Relaxed structures from a DFT study of the asymmetric 44.4° grain boundary (1 -11 5)/(-1 -1 1) (Σ21) in fluorite NiSi2

They can include metastable forms and reference structures, such as a clean host or a free molecule. Learned potentials proposed many of the starting structures, and made any amorphous part.

A form of the boundary (72 Ni and 144 Si atoms), relaxed in r2SCAN:
216
Lattice="6.5966 0 -0.0009 3.2983 13.3299 0.0126 -0.9546 -0.2913 32.7969" pbc="T T T"
Ni 3.298 0 0
Si 4.384 7.886 0.099
Si 3.26 10.347 0.347
Ni 7.707 4.894 0.478
Si 8.78 12.78 0.575
Si 4.41 1.883 0.772
Ni 5.458 9.802 0.867
Si 3.308 4.346 1.005
Si 2.195 6.828 1.212
Ni 6.609 1.335 1.305
Si 7.669 9.266 1.403
Si 6.556 11.695 1.683
Ni 4.392 6.275 1.774
Si 2.188 0.782 1.899
Si 1.1 3.226 2.089
Ni 8.737 11.146 2.245
Si 6.587 5.721 2.325
Ni 3.292 2.681 2.644
Si 5.452 8.2 2.558
Si 4.349 10.611 2.77
Si 3.264 13.04 3.01
Ni 7.672 7.68 3.057
Si 5.48 2.129 3.19
Si 4.394 4.594 3.383
Si 3.274 7.119 3.648
Ni 5.449 12.482 3.569
Ni 6.572 4.018 3.934
Si 8.731 9.569 3.972
Si 7.645 11.948 4.175
Si 3.259 1.055 4.334
Ni 4.327 9.034 4.445
Si 2.161 3.491 4.506
Si 7.683 5.943 4.615
Ni 5.451 0.519 4.848
Si 6.536 8.49 4.939
Ni 3.257 5.422 5.177
Si 5.416 10.908 5.318
Si 4.31 13.274 5.502
Si 6.516 2.426 5.642
Si 5.431 4.876 5.799
Ni 7.629 10.39 5.909
Si 4.4 7.325 6.082
Ni 2.116 1.86 6.152
Ni 6.594 6.754 6.373
Si 3.282 9.796 6.459
Si 4.35 1.308 6.795
Si 3.254 3.775 6.845
Si 8.724 12.323 6.842
Si 2.158 6.253 7.037
Si 7.674 8.545 7.287
Ni 4.381 11.721 7.261
Ni 5.359 3.265 7.468
Si 6.533 11.069 7.836
Si 2.376 0.288 7.937
Ni 3.288 8.03 7.905
Si 0.877 2.672 7.996
Si 6.332 5.335 8.2
Si 2.031 4.618 8.75
Si 4.409 10.216 9.158
Si 4.378 6.501 9.431
Si 7.768 12.385 9.463
Si 4.718 2.663 9.644
Si 7.803 8.352 9.581
Si 0.884 1.128 9.782
Ni 3.414 12.153 9.913
Ni 3.171 0.816 10.114
Ni 6.638 10.323 10.117
Ni 6.646 6.447 10.264
Ni 3.4 8.433 10.31
Ni 3.397 4.62 10.442
Si 2.276 10.37 10.829
Ni 5.555 0.869 10.914
Si 5.586 8.396 10.922
Si 5.51 12.197 10.9
Si 2.27 2.753 11.012
Si 5.598 4.571 11.044
Si 2.266 6.495 11.035
Si 6.622 2.605 12.13
Si 3.312 12.372 12.284
Si 3.469 0.847 12.403
Si 6.639 10.36 12.432
Si 6.673 6.489 12.547
Si 3.373 8.454 12.538
Si 3.385 4.631 12.662
Ni 2.254 10.409 13.19
Ni 5.543 12.275 13.213
Ni 2.276 2.688 13.34
Ni 5.582 8.436 13.275
Ni 5.589 0.847 13.382
Ni 5.595 4.591 13.393
Ni 2.269 6.57 13.378
Si 7.77 8.493 14.031
Si 4.453 10.381 13.979
Si 7.74 12.285 14.01
Si 1.18 0.818 14.082
Si 4.477 2.702 14.132
Si 1.189 4.595 14.108
Si 4.489 6.535 14.071
Si 2.253 10.382 15.542
Si 5.558 12.275 15.544
Si 5.593 0.831 15.637
Si 2.283 2.692 15.64
Si 5.556 8.453 15.587
Si 5.585 4.589 15.679
Si 2.253 6.527 15.659
Ni 4.462 10.367 16.309
Ni 7.742 12.264 16.344
Ni 1.189 4.594 16.446
Ni 4.468 6.535 16.399
Ni 7.747 8.477 16.351
Ni 1.194 0.807 16.453
Ni 4.473 2.703 16.489
Si 6.683 6.543 17.138
Si 3.351 8.482 17.118
Si 3.38 4.618 17.21
Si 6.653 10.379 17.157
Si 3.343 12.24 17.16
Si 3.378 0.796 17.253
Si 6.683 2.688 17.255
Si 4.447 6.535 18.726
Si 7.747 8.476 18.689
Si 4.459 10.368 18.665
Si 7.756 12.253 18.715
Si 1.195 0.786 18.787
Si 4.483 2.69 18.818
Si 1.166 4.578 18.766
Ni 6.667 6.501 19.419
Ni 3.34 8.479 19.404
Ni 3.347 12.224 19.415
Ni 3.354 4.635 19.523
Ni 6.659 10.383 19.457
Ni 3.393 0.796 19.585
Ni 6.682 2.661 19.607
Si 5.551 8.439 20.135
Si 5.563 4.616 20.259
Si 2.262 6.582 20.25
Si 2.297 2.711 20.365
Si 5.467 12.224 20.394
Si 5.624 0.699 20.513
Si 2.314 10.466 20.667
Si 6.67 6.576 21.762
Si 3.338 8.5 21.753
Si 6.666 10.318 21.785
Si 3.426 0.874 21.897
Si 3.35 4.675 21.876
Ni 3.381 12.202 21.883
Si 6.66 2.701 21.968
Ni 5.539 8.451 22.355
Ni 5.536 4.637 22.487
Ni 2.29 6.623 22.533
Ni 2.298 2.748 22.68
Ni 5.765 12.255 22.683
Ni 5.521 0.918 22.884
Si 8.052 11.943 23.015
Si 1.133 4.719 23.216
Si 4.218 10.407 23.153
Si 1.168 0.686 23.334
Si 4.558 6.57 23.366
Si 4.527 2.855 23.639
Si 6.905 8.452 24.047
Si 2.604 7.736 24.597
Si 8.059 10.399 24.801
Ni 5.648 5.041 24.892
Si 6.56 12.783 24.86
Si 2.403 2.002 24.962
Ni 3.577 9.806 25.329
Ni 4.555 1.35 25.537
Si 1.262 4.526 25.511
Si 6.778 6.818 25.76
Si 0.212 0.748 25.955
Si 5.682 9.296 25.952
Si 4.586 11.763 26.003
Si 5.654 3.274 26.338
Ni 2.342 6.317 26.424
Ni 6.82 11.211 26.645
Si 4.536 5.746 26.715
Ni 1.307 2.681 26.888
Si 3.505 8.195 26.998
Si 2.42 10.645 27.156
Si 4.626 -0.203 27.295
Si 3.519 2.163 27.48
Ni 5.679 7.648 27.62
Si 2.4 4.58 27.858
Ni 3.485 12.551 27.949
Si 1.253 7.128 28.182
Si 6.775 9.58 28.291
Ni 4.609 4.037 28.352
Si 5.677 12.016 28.463
Si 1.291 1.122 28.622
Si 0.205 3.502 28.825
Ni 2.364 9.053 28.863
Si 5.662 5.952 29.149
Ni 3.487 0.589 29.228
Si 4.542 8.477 29.414
Si 3.456 10.942 29.607
Ni 1.264 5.39 29.74
Si 5.671 0.03 29.787
Si 4.587 2.459 30.027
Si 3.484 4.87 30.239
Ni 5.644 10.39 30.153
Si 2.349 7.35 30.472
Ni 0.199 1.925 30.552
Si 7.836 9.845 30.708
Si 6.747 12.289 30.899
Ni 4.544 6.796 31.023
Si 2.38 1.375 31.114
Si 1.267 3.805 31.394
Ni 2.327 11.735 31.492
Si 6.741 6.243 31.585
Si 5.627 8.724 31.792
Ni 3.478 3.269 31.931
Si 4.525 11.188 32.025
Si 0.156 0.291 32.222
Ni 1.229 8.176 32.319
Si 5.676 2.724 32.45
Si 4.551 5.185 32.698

A form of the boundary (67 Ni and 134 Si atoms), relaxed in r2SCAN:
201
Lattice="6.5966 0 0.0019 3.2983 13.3299 0.005 -2.9083 5.6229 30.5843" pbc="T T T"
Si 7.709 7.893 0.06
Ni 5.504 2.398 0.234
Si 6.597 10.377 0.282
Si 5.471 12.794 0.618
Ni 3.288 7.377 0.681
Si 1.081 1.854 0.818
Si 6.583 4.316 0.978
Ni 7.686 12.264 1.059
Si 5.484 6.788 1.183
Si 4.37 9.301 1.437
Ni 2.163 3.767 1.572
Si 3.276 11.723 1.677
Si 5.459 0.797 1.946
Ni 6.585 8.718 1.867
Si 4.354 3.208 2.105
Si 3.259 5.695 2.29
Si 2.172 8.219 2.549
Ni 4.339 13.578 2.532
Si 7.682 10.613 2.719
Ni 5.449 5.117 2.816
Si 6.558 13.049 2.985
Si 2.127 2.159 3.256
Ni 3.253 10.131 3.324
Si 1.034 4.599 3.412
Si 6.547 7.068 3.507
Si 5.459 9.559 3.747
Ni 4.311 1.603 3.783
Ni 2.108 6.53 4.089
Si -0.113 1.046 4.441
Si 4.363 12 4.36
Si 5.406 3.524 4.537
Ni 6.614 11.389 4.517
Si 4.3 6.012 4.65
Si 3.252 8.459 4.989
Ni 0.988 2.984 5.068
Ni 5.455 7.906 5.264
Si 2.167 10.892 5.322
Si 3.217 2.482 5.632
Si 7.488 13.257 5.628
Si 2.072 4.917 5.782
Si 0.998 7.387 5.952
Si 6.447 9.822 6.178
Ni 3.107 12.855 6.197
Ni 4.228 4.419 6.326
Ni 5.509 12.186 6.564
Ni 2.1 9.151 6.808
Si 4.883 14.437 6.752
Si 6.364 3.881 6.898
Si 5.093 6.514 7.033
Si 0.767 5.868 7.788
Si 3.498 11.365 8.005
Si 6.718 13.225 8.216
Si 3.312 7.574 8.296
Si 0.071 2.096 8.419
Si 3.614 3.854 8.442
Si 6.837 9.391 8.455
Ni 2.358 13.336 8.926
Ni 2.302 1.833 9.014
Ni 5.703 7.427 9.132
Ni 5.654 11.336 9.072
Ni 2.436 9.522 9.197
Ni 2.335 5.669 9.343
Si 4.524 1.904 9.68
Si 7.894 11.423 9.742
Si 4.614 9.403 9.806
Si 4.535 13.227 9.797
Si 1.219 3.753 9.89
Si 4.58 5.593 9.943
Si 1.288 7.582 9.968
Si 5.732 3.805 11.264
Si 5.67 11.382 11.345
Si 2.378 13.296 11.272
Si 5.651 15.199 11.336
Si 5.708 7.545 11.431
Si 2.412 9.495 11.439
Si 2.416 5.681 11.563
Ni 7.888 15.23 12.026
Ni 1.277 11.42 12.126
Ni 4.558 13.293 12.145
Ni 4.621 9.466 12.186
Ni 1.313 3.746 12.269
Ni 4.635 5.668 12.296
Ni 1.312 7.604 12.295
Si 3.485 11.383 12.908
Si 6.773 13.325 12.864
Si 3.461 15.196 12.93
Si 3.519 3.757 12.983
Si 0.226 5.658 13.037
Si 3.521 7.582 13.007
Si 6.802 9.511 12.961
Si 7.888 15.207 14.424
Si 4.603 9.479 14.512
Si 1.273 11.393 14.462
Si 4.559 13.303 14.46
Si 1.319 3.758 14.553
Si 4.633 5.666 14.583
Si 1.311 7.567 14.588
Ni 3.47 11.386 15.242
Ni 6.764 13.316 15.198
Ni 3.534 3.76 15.316
Ni 3.525 7.576 15.341
Ni 0.199 9.481 15.292
Ni 3.462 15.202 15.267
Ni 0.231 5.646 15.385
Si 5.685 11.395 15.995
Si 2.362 13.296 16
Si 5.676 15.204 16.03
Si 2.436 5.659 16.123
Si 5.722 7.569 16.122
Si 2.392 9.483 16.071
Si -0.893 3.755 16.159
Si 6.769 13.304 17.546
Si 0.193 9.451 17.622
Si 3.474 11.38 17.577
Si 3.476 15.205 17.6
Si 3.534 3.766 17.654
Si 0.222 5.637 17.719
Si 3.51 7.579 17.676
Ni 5.683 11.358 18.288
Ni 2.36 13.294 18.288
Ni 5.682 15.216 18.315
Ni 2.437 5.669 18.438
Ni 2.374 9.496 18.398
Ni 5.718 7.542 18.458
Ni -0.892 3.732 18.557
Si 4.579 13.281 19.02
Si 4.583 9.467 19.144
Si 1.344 3.763 19.247
Si 1.325 7.58 19.238
Si 1.287 11.418 19.153
Si 4.617 5.666 19.311
Si 1.263 15.158 19.32
Si 5.708 11.38 20.616
Si 2.415 13.369 20.64
Si 5.776 15.209 20.693
Si 2.461 5.735 20.787
Si -0.898 7.539 20.841
Si 2.381 9.559 20.777
Si 2.471 17.058 20.903
Ni 4.661 13.294 21.24
Ni 4.559 9.44 21.386
Ni 1.341 7.626 21.512
Ni 1.292 11.535 21.452
Ni 4.693 17.129 21.569
Ni 4.637 5.626 21.657
Si 0.158 9.571 22.129
Si 3.381 15.108 22.142
Si 6.924 16.866 22.165
Si 3.683 11.388 22.287
Si 0.277 5.737 22.367
Si 3.497 7.597 22.578
Si 6.228 13.094 22.795
Si 1.902 12.448 23.55
Si 0.631 15.081 23.685
Si 2.112 4.525 23.831
Ni 4.895 9.811 23.775
Ni 1.486 6.776 24.02
Ni 2.767 14.543 24.258
Ni 3.888 6.107 24.387
Si 0.549 9.14 24.405
Si 5.997 11.575 24.631
Si 4.924 14.045 24.801
Si -0.493 5.705 24.956
Si 3.779 16.48 24.952
Si 4.829 8.07 25.261
Ni 1.54 11.056 25.319
Ni 6.008 15.978 25.516
Si 3.743 10.503 25.594
Si 2.696 12.95 25.933
Si 1.589 15.438 26.047
Ni 0.381 7.573 26.066
Si 7.108 17.916 26.142
Si 2.632 6.962 26.224
Ni 4.887 12.433 26.494
Si 1.536 9.403 26.836
Ni 2.684 17.359 26.801
Si 0.448 11.894 27.076
Si 5.962 14.363 27.171
Ni 3.742 8.831 27.259
Si 4.868 16.804 27.327
Si 0.437 5.913 27.598
Ni 1.546 13.845 27.767
Si -0.687 8.349 27.864
Si 4.824 10.743 28.034
Ni 2.657 5.384 28.052
Si 3.736 13.267 28.293
Si 2.641 15.754 28.479
Si 1.536 18.165 28.638
Ni 0.411 10.244 28.717
Si 3.719 7.239 28.906
Ni 4.833 15.195 29.011
Si 2.625 9.661 29.146
Si 1.511 12.174 29.401
Ni -0.691 6.698 29.524
Si 0.412 14.646 29.605
Si 5.914 17.108 29.765
Ni 3.707 11.585 29.902
Si 1.524 6.168 29.965
Si 0.398 8.585 30.301
Ni 1.491 16.564 30.35
Si -0.714 11.07 30.524

A form of the boundary (67 Ni and 134 Si atoms), relaxed in r2SCAN:
201
Lattice="6.5966 0 -0.0001 3.2983 13.3299 0.0053 -3.0873 5.7257 30.546" pbc="T T T"
Si 7.694 7.915 0.09
Ni 5.526 2.407 0.209
Si 6.575 10.378 0.306
Si 5.478 12.798 0.569
Ni 3.286 7.356 0.66
Si 1.113 1.864 0.778
Si 6.607 4.31 0.975
Ni 7.655 12.25 1.13
Si 5.486 6.797 1.203
Si 4.346 9.289 1.445
Ni 2.192 3.762 1.559
Si 3.255 11.715 1.674
Si 5.48 0.8 1.91
Ni 6.564 8.755 1.93
Si 4.387 3.208 2.092
Si 3.296 5.677 2.279
Si 2.165 8.197 2.537
Ni 4.368 13.58 2.46
Ni 5.482 5.104 2.814
Si 7.622 10.65 2.836
Si 6.557 13.045 3.056
Si 2.177 2.142 3.242
Ni 3.21 10.114 3.332
Si 1.063 4.57 3.414
Si 6.585 7.026 3.505
Ni 4.366 1.606 3.749
Si 5.424 9.565 3.812
Ni 2.157 6.507 4.076
Si 4.3 11.994 4.186
Si -0.074 1.036 4.399
Si 5.45 3.512 4.548
Si 4.34 5.96 4.677
Ni 6.507 11.463 4.765
Si 3.295 8.41 4.974
Ni 1.036 2.94 5.054
Ni 5.492 7.844 5.259
Si 2.157 10.878 5.338
Si 3.239 2.37 5.709
Si 2.157 4.848 5.741
Si 7.61 13.393 5.687
Si 1.058 7.337 5.937
Ni 3.255 12.796 6.129
Si 6.566 9.633 6.168
Ni 4.288 4.354 6.328
Si 5.371 12.106 6.686
Ni 2.183 9.128 6.799
Si 1.199 1.409 6.888
Si 6.358 3.64 7.008
Si 5.227 6.431 7.086
Si 0.908 5.676 7.631
Si 3.282 11.274 8.021
Si 6.699 13.366 8.218
Si 3.258 7.587 8.32
Si 3.579 3.946 8.434
Si 6.685 9.445 8.467
Ni 0.058 2.173 8.661
Ni 2.301 13.224 8.885
Ni 2.452 1.946 9.019
Ni 5.504 11.434 8.99
Ni 5.519 7.548 9.16
Ni 2.275 9.518 9.205
Ni 2.269 5.726 9.33
Si 4.636 1.948 9.642
Si 7.751 11.451 9.721
Si 4.455 13.449 9.721
Si 1.187 3.778 9.816
Si 4.467 9.503 9.817
Si 4.501 5.654 9.947
Si 1.153 7.59 9.932
Si 5.674 3.821 11.201
Si 2.286 13.331 11.228
Si 5.549 11.448 11.299
Si 5.613 15.268 11.313
Si 5.609 7.598 11.442
Si 2.3 9.524 11.432
Si 2.333 5.727 11.544
Ni 7.828 15.264 12.041
Ni 1.161 11.456 12.091
Ni 4.469 13.358 12.089
Ni 1.231 3.805 12.243
Ni 4.508 9.522 12.184
Ni 4.551 5.713 12.296
Ni 1.211 7.646 12.282
Si 6.68 13.376 12.834
Si 6.695 9.557 12.944
Si 3.377 11.453 12.869
Si 3.392 15.254 12.901
Si 3.435 3.798 12.959
Si 0.138 5.701 13.033
Si 3.424 7.623 12.995
Si 1.173 11.444 14.43
Si 4.464 13.365 14.415
Si 7.802 15.258 14.41
Si 1.225 3.815 14.53
Si 4.505 9.528 14.501
Si 4.544 5.708 14.579
Si 1.217 7.615 14.57
Ni 3.377 11.449 15.207
Ni 6.663 13.364 15.162
Ni 3.378 15.259 15.242
Ni 3.429 3.809 15.302
Ni 3.431 7.619 15.336
Ni 6.702 9.534 15.272
Ni 0.145 5.704 15.382
Si 2.303 9.539 16.043
Si 5.59 11.453 15.974
Si 2.264 13.36 15.965
Si 5.583 15.252 16.014
Si -0.995 3.81 16.133
Si 2.343 5.703 16.129
Si 5.634 7.624 16.114
Si 3.383 11.445 17.548
Si 6.669 13.367 17.511
Si 3.416 3.814 17.643
Si 0.113 9.511 17.6
Si 3.372 15.269 17.585
Si 0.127 5.692 17.709
Si 3.43 7.615 17.675
Ni 2.256 13.355 18.248
Ni 5.596 11.422 18.262
Ni 5.576 15.263 18.3
Ni 2.299 9.545 18.36
Ni -1.02 3.804 18.502
Ni 2.339 5.71 18.454
Ni 5.646 7.612 18.453
Si 4.475 13.341 19
Si 4.507 9.544 19.111
Si 1.199 11.47 19.102
Si 1.195 3.8 19.231
Si 1.258 7.619 19.245
Si 4.521 5.737 19.315
Si 1.133 15.246 19.342
Si 5.654 11.478 20.612
Si 2.306 13.414 20.596
Si 2.341 9.565 20.727
Si 5.62 15.289 20.728
Si 2.352 5.619 20.822
Si -0.944 7.616 20.822
Si 2.171 17.12 20.901
Ni 4.538 13.341 21.213
Ni 4.532 9.549 21.339
Ni 1.288 11.52 21.384
Ni 4.355 17.122 21.525
Ni 1.303 7.634 21.554
Ni 4.506 5.844 21.659
Ni 6.749 16.895 21.883
Si 0.123 9.622 22.076
Si 3.228 15.122 22.11
Si 3.549 11.481 22.223
Si 0.108 5.701 22.326
Si 3.525 7.793 22.523
Si 5.9 13.392 22.913
Si 1.58 12.636 23.458
Si 0.449 15.428 23.536
Ni 4.625 9.94 23.745
Si 5.608 17.658 23.655
Si 1.436 6.962 23.858
Ni 2.519 14.714 24.216
Ni 3.552 6.272 24.415
Si 0.241 9.434 24.376
Si 5.749 11.73 24.606
Si 4.651 14.22 24.803
Si 3.568 16.698 24.834
Si -0.803 5.675 24.857
Si 4.65 8.189 25.206
Ni 1.316 11.224 25.285
Ni 5.771 16.127 25.49
Si 3.512 10.657 25.57
Ni 0.301 7.605 25.779
Si 2.468 13.107 25.867
Si 1.358 15.555 25.996
Si 6.881 18.032 26.145
Si 2.507 7.074 26.358
Ni 4.651 12.561 26.467
Si 1.383 9.502 26.732
Ni 2.441 17.462 26.795
Si 0.223 12.041 27.039
Si 5.744 14.498 27.129
Ni 3.598 8.953 27.212
Si 4.631 16.926 27.302
Si 0.251 6.022 27.488
Si -0.815 8.418 27.708
Ni 1.325 13.964 27.73
Si 4.642 10.871 28.007
Ni 2.439 5.487 28.084
Si 3.511 13.391 28.264
Si 2.42 15.859 28.452
Ni 0.243 10.313 28.613
Si 1.328 18.268 28.634
Si 3.552 7.353 28.869
Ni 4.615 15.306 28.985
Si 2.461 9.779 29.098
Si 1.321 12.271 29.341
Ni -0.848 6.817 29.414
Si 0.2 14.758 29.569
Si 5.694 17.203 29.766
Ni 3.521 11.712 29.884
Si 1.329 6.269 29.974
Si 0.233 8.69 30.238
Ni 1.281 16.661 30.334
Si -0.887 11.153 30.454

A form of the boundary (68 Ni and 136 Si atoms), relaxed in r2SCAN:
204
Lattice="6.5966 0 -0.0011 3.2983 13.3299 0.0134 1.5175 -5.3968 31.063" pbc="T T T"
Si 2.741 1.253 0.113
Si 1.654 3.723 0.282
Ni 9.344 11.517 0.432
Si 7.156 6.14 0.489
Ni 3.855 3.19 0.823
Si 6.007 8.551 0.878
Si 4.918 10.953 1.063
Si 0.545 0.106 1.172
Si 6.032 2.611 1.407
Ni 8.201 8.003 1.398
Si 4.906 5.081 1.681
Ni 6.022 12.875 1.732
Si 3.817 7.48 1.912
Ni 7.123 4.553 2.137
Si 2.717 9.908 2.161
Si 8.208 12.318 2.301
Si 3.851 1.469 2.416
Si 2.728 4.025 2.707
Ni 4.883 9.355 2.772
Ni 6.017 0.891 2.997
Si 8.173 6.419 3.101
Si 7.088 8.806 3.32
Si 5.975 11.281 3.501
Si 1.605 0.368 3.613
Ni 3.777 5.914 3.594
Si 7.147 2.817 3.69
Ni 8.184 10.717 3.944
Si 5.988 5.324 4.038
Ni 2.723 2.316 4.164
Si 4.813 7.806 4.532
Si 5.91 -0.708 4.726
Si 3.75 10.162 4.749
Si 4.848 1.732 4.827
Ni 7.043 7.203 5.005
Si 3.838 4.161 5.174
Ni 4.816 12.141 5.309
Ni 6.073 3.589 5.473
Si 2.701 6.61 5.629
Si 8.09 9.19 5.885
Si 6.997 11.466 5.93
Si 2.589 0.753 5.996
Si 1.637 2.966 6.16
Si 7.092 5.38 6.425
Ni 4.735 0.147 6.496
Ni 3.707 8.571 6.517
Si 5.866 7.72 6.936
Ni 2.712 4.78 7.042
Si 6.825 -0.564 7.136
Si 5.723 2.192 7.197
Si 3.878 6.782 8.223
Si 4.143 10.547 8.264
Si 3.894 3.088 8.507
Si 7.277 8.875 8.462
Si 4.102 -0.697 8.56
Si 7.474 1.123 8.656
Si 7.38 4.918 8.695
Ni 9.5 8.734 9.146
Ni 6.134 6.858 9.225
Ni 6.234 10.703 9.338
Ni 6.326 -0.837 9.423
Ni 6.264 2.984 9.373
Ni 2.975 1.17 9.524
Ni 2.96 4.99 9.464
Si 8.376 6.899 9.975
Si 5.092 8.778 10.008
Si 8.461 10.648 9.985
Si 5.139 4.92 10.064
Si 1.905 -0.774 10.162
Si 5.183 1.08 10.152
Si 1.872 3.049 10.167
Si 6.193 6.854 11.546
Si 9.524 8.751 11.498
Si 6.246 10.66 11.611
Si 6.3 -0.801 11.682
Si 6.25 3.012 11.669
Si 2.954 4.962 11.693
Si 2.978 1.125 11.762
Ni 8.39 6.879 12.349
Ni 5.164 4.929 12.431
Ni 5.107 8.756 12.363
Ni 8.45 10.627 12.385
Ni 1.888 -0.787 12.527
Ni 5.201 1.097 12.499
Ni 8.447 3.045 12.494
Si 4.016 6.849 13.131
Si 4.088 -0.805 13.237
Si 4.07 3.021 13.214
Si 7.344 4.962 13.195
Si 7.306 8.76 13.156
Si 4.044 10.644 13.198
Si 7.387 1.121 13.276
Si 5.147 4.934 14.745
Si 8.41 6.863 14.697
Si 5.124 8.754 14.697
Si 8.457 10.637 14.731
Si 1.887 -0.781 14.817
Si 5.196 1.111 14.811
Si 8.453 3.036 14.801
Ni 7.353 -2.682 15.533
Ni 4.065 3.011 15.535
Ni 7.342 4.955 15.534
Ni 4.011 6.844 15.452
Ni 7.306 8.762 15.496
Ni 4.101 -0.797 15.573
Ni 7.396 1.122 15.616
Si 2.95 -2.672 16.338
Si 6.26 3.031 16.323
Si 2.954 4.929 16.268
Si 6.211 6.854 16.258
Si 9.52 8.747 16.252
Si 6.283 -0.788 16.372
Si 2.997 1.103 16.372
Si 4.02 6.845 17.793
Si 7.319 8.771 17.832
Si 7.363 -2.679 17.871
Si 4.101 -0.794 17.913
Si 7.391 1.116 17.938
Si 4.063 3.004 17.874
Si 7.337 4.945 17.855
Ni 9.519 8.752 18.542
Ni 6.243 3.037 18.638
Ni 2.96 4.921 18.575
Ni 6.206 6.869 18.57
Ni 2.957 -2.661 18.684
Ni 6.299 -0.791 18.706
Ni 3.017 1.087 18.72
Si 8.429 6.84 19.307
Si 8.453 3.003 19.376
Si 5.157 4.954 19.4
Si 5.107 8.767 19.387
Si 5.161 -2.694 19.458
Si 5.214 1.111 19.523
Si 1.883 -0.785 19.571
Si 9.535 4.917 20.902
Si 6.224 6.885 20.917
Si 9.502 8.74 20.907
Si 6.268 3.045 21.005
Si 2.946 -2.682 21.084
Si 6.315 -0.813 21.061
Si 3.031 1.067 21.094
Ni 8.432 6.796 21.545
Ni 8.447 2.975 21.605
Ni 5.081 8.803 21.646
Ni 5.173 -2.737 21.731
Ni 5.142 4.982 21.695
Ni 5.273 1.107 21.844
Ni 1.907 -0.768 21.923
Si 4.027 3.047 22.374
Si 3.933 6.843 22.412
Si 7.305 8.662 22.509
Si 4.13 -0.91 22.607
Si 7.513 4.877 22.562
Si 7.264 -2.581 22.804
Si 7.529 1.183 22.846
Si 5.684 5.774 23.872
Si 4.582 8.529 23.933
Ni 8.694 3.186 24.027
Si 5.541 0.246 24.133
Ni 7.7 -0.606 24.552
Si 4.315 2.586 24.644
Ni 6.672 7.819 24.573
Si 9.77 5 24.909
Si 4.41 -3.5 25.139
Si 8.818 7.213 25.073
Si 3.317 -1.224 25.184
Si 8.706 1.355 25.44
Ni 5.334 4.377 25.596
Ni 6.591 -4.176 25.76
Si 7.569 3.804 25.895
Ni 4.364 0.762 26.064
Si 6.559 6.234 26.242
Si 7.657 -2.196 26.32
Si 5.497 8.674 26.343
Si 6.594 0.16 26.536
Ni 8.684 5.65 26.905
Si 5.419 2.642 27.031
Ni 3.223 -2.751 27.125
Si 4.26 5.149 27.379
Ni 7.63 2.052 27.475
Si 9.802 7.598 27.456
Si 5.432 -3.315 27.568
Si 4.319 -0.84 27.749
Si 3.233 1.547 27.968
Ni 5.39 7.075 28.071
Ni 6.524 -1.389 28.297
Si 8.679 3.941 28.362
Si 7.556 6.497 28.653
Si 3.199 -4.352 28.768
Si 8.69 -1.942 28.908
Ni 4.284 3.413 28.932
Si 7.59 0.486 29.157
Ni 5.385 -4.909 29.337
Si 6.5 2.884 29.388
Ni 3.206 -0.038 29.671
Si 5.375 5.354 29.662
Si 10.862 7.86 29.896
Si 6.489 -2.987 30.006
Si 5.4 -0.585 30.191
Ni 7.552 4.776 30.246
Ni 2.063 -3.551 30.637
Si 4.251 1.826 30.579
Si 9.753 4.242 30.786
Si 8.666 6.713 30.956
Ni 6.465 1.268 31.063
